Relaxed structures: C2/m NbAs2(20-1) on Im-3m W(110)

3 cells of NbAs2(20-1) on 10 of W(110), with [112] along [3-31]; the film is strained by +3.6% and −2.8% in the plane and +0.2% along its normal. The learned potential PET-MAD placed the film on the substrate, for up to three pairs of terminations. DFT then relaxed up to 6 Å on each side of the interface, with the rest of the substrate held and the rest of the film rigid, and the same atoms of each slab alone.

The interface (36 As, 18 Nb and 60 W atoms), relaxed in r2SCAN+rVV10:
114
Lattice="-4.5594 5.1584 0 -9.1188 -5.1584 0 0 0 38.4" pbc="T T F"
W -8.206 -3.866 6.667
W -11.854 -1.287 6.667
W -9.118 -1.287 6.667
W -6.382 -1.287 6.667
W -3.647 -1.287 6.667
W -10.03 1.292 6.667
W -7.294 1.292 6.667
W -4.559 1.292 6.667
W -1.823 1.292 6.667
W -5.47 3.871 6.667
W -9.118 -5.157 8.818
W -10.03 -2.578 8.818
W -7.294 -2.578 8.818
W -4.558 -2.578 8.818
W -10.941 0.001 8.818
W -8.206 0.001 8.818
W -5.47 0.001 8.818
W -2.734 0.001 8.818
W -6.382 2.58 8.818
W -3.646 2.58 8.818
W -8.207 -3.869 11.046
W -11.854 -1.29 11.046
W -9.119 -1.29 11.046
W -6.383 -1.29 11.046
W -3.647 -1.29 11.046
W -10.031 1.29 11.046
W -7.295 1.29 11.046
W -4.559 1.29 11.046
W -1.824 1.29 11.046
W -5.471 3.869 11.046
W -10.022 -2.582 13.277
W -7.288 -2.585 13.28
W -10.939 -0.002 13.28
W -8.207 0.007 13.282
W -5.469 -0.001 13.282
W -2.74 0.004 13.276
W -9.116 2.574 13.281
W -6.381 2.579 13.28
W -3.641 2.577 13.28
W -4.56 5.156 13.284
W -8.179 -3.879 15.521
W -11.856 -1.293 15.511
W -9.105 -1.293 15.507
W -6.38 -1.289 15.504
W -3.634 -1.3 15.506
W -10.031 1.28 15.533
W -7.289 1.292 15.521
W -4.583 1.305 15.527
W -1.813 1.293 15.495
W -5.468 3.86 15.512
W -9.978 -2.627 17.642
W -2.775 0.048 17.62
W -7.246 -2.572 17.749
W -8.23 0.023 17.712
W -5.483 -0.029 17.692
W -9.064 2.582 17.723
W -10.947 -0.047 17.759
W -6.371 2.627 17.835
W -3.599 2.624 17.762
W -4.598 5.118 17.751
As -8.193 -3.899 19.777
As -10.953 -1.982 19.84
As -4.815 1.35 19.774
As -1.969 -0.604 19.87
As -5.136 -2.04 20.046
As -7.83 -0.642 20.03
Nb -10.241 0.545 20.565
Nb -7.298 2.082 20.588
Nb -4.183 3.855 20.677
Nb -2.942 1.36 21.725
Nb -9.076 -2.086 21.8
Nb -5.955 -0.295 21.82
As -3.539 -1.203 22.325
As -6.638 -2.885 22.371
As -0.541 0.545 22.358
As -11.45 -1.165 22.591
As -8.419 0.516 22.567
As -5.345 2.269 22.558
As -9.128 -1.802 24.492
As -6.088 -0.097 24.498
As -3.053 1.64 24.455
As -6.351 -3.532 24.685
As -3.312 -1.813 24.685
As -0.272 -0.093 24.685
Nb -11.534 -0.933 25.288
Nb -8.494 0.786 25.288
Nb -5.455 2.506 25.288
Nb -10.29 -3.417 26.4
Nb -7.251 -1.698 26.4
Nb -4.211 0.021 26.4
As -7.874 -4.26 27.003
As -4.835 -2.541 27.003
As -1.795 -0.821 27.003
As -9.652 -0.819 27.217
As -6.613 0.9 27.217
As -3.573 2.62 27.217
As -10.35 -3.195 29.113
As -7.311 -1.475 29.113
As -4.271 0.244 29.113
As -12.163 0.259 29.326
As -9.123 1.978 29.326
As -6.084 3.698 29.326
Nb -9.735 -0.57 29.922
Nb -6.696 1.15 29.922
Nb -3.656 2.869 29.922
Nb -8.443 -3.092 31.027
Nb -5.404 -1.372 31.027
Nb -2.364 0.347 31.027
As -10.58 1.306 31.66
As -7.541 3.025 31.66
As -4.501 4.745 31.66
As -10.835 -2.268 31.778
As -7.795 -0.549 31.778
As -4.755 1.171 31.778

The strained slab of C2/m NbAs2(20-1) alone (36 As and 18 Nb atoms), relaxed in r2SCAN+rVV10:
54
Lattice="-4.5594 5.1584 0 -9.1188 -5.1584 0 0 0 25.6" pbc="T T F"
As -10.894 -2.176 6.824
As -7.854 -0.457 6.824
As -4.815 1.263 6.824
As -8.154 -3.99 6.968
As -5.114 -2.271 6.968
As -2.075 -0.551 6.968
Nb -10.269 0.394 7.616
Nb -7.23 2.113 7.616
Nb -4.19 3.833 7.616
Nb -8.99 -2.062 8.73
Nb -5.95 -0.343 8.73
Nb -2.91 1.377 8.73
As -6.567 -2.916 9.265
As -3.527 -1.196 9.265
As -0.488 0.523 9.265
As -11.411 -1.198 9.511
As -8.371 0.522 9.511
As -5.332 2.241 9.511
As -9.08 -1.817 11.438
As -6.04 -0.098 11.438
As -3.001 1.622 11.438
As -6.301 -3.536 11.645
As -3.261 -1.817 11.645
As -0.222 -0.097 11.645
Nb -11.483 -0.937 12.247
Nb -8.444 0.783 12.247
Nb -5.404 2.502 12.247
Nb -10.24 -3.421 13.36
Nb -7.2 -1.702 13.36
Nb -4.161 0.018 13.36
As -7.824 -4.264 13.962
As -4.784 -2.545 13.962
As -1.744 -0.825 13.962
As -9.602 -0.823 14.176
As -6.562 0.896 14.176
As -3.522 2.616 14.176
As -10.3 -3.198 16.072
As -7.26 -1.479 16.072
As -4.221 0.241 16.072
As -12.112 0.255 16.285
As -9.073 1.974 16.285
As -6.033 3.694 16.285
Nb -9.684 -0.574 16.882
Nb -6.645 1.146 16.882
Nb -3.605 2.865 16.882
Nb -8.392 -3.095 17.987
Nb -5.353 -1.376 17.987
Nb -2.313 0.344 17.987
As -10.53 1.302 18.619
As -7.49 3.021 18.619
As -4.45 4.741 18.619
As -10.784 -2.272 18.738
As -7.744 -0.552 18.738
As -4.705 1.167 18.738
